Relaxed crystal structures

ScMnPd6 (Fm-3m), relaxed in PBE:
{"group": "Fm-3m", "cell": {"a": 7.924}, "sites": [["Sc", "4a", 0, 0, 0], ["Mn", "4b", 0.5, 0.5, 0.5], ["Pd", "24d", 0, 0.25, 0.25]]}

NbMnRh6 (Fm-3m), relaxed in PBE:
{"group": "Fm-3m", "cell": {"a": 7.703}, "sites": [["Nb", "4a", 0, 0, 0], ["Mn", "4b", 0.5, 0.5, 0.5], ["Rh", "24d", 0, 0.25, 0.25]]}
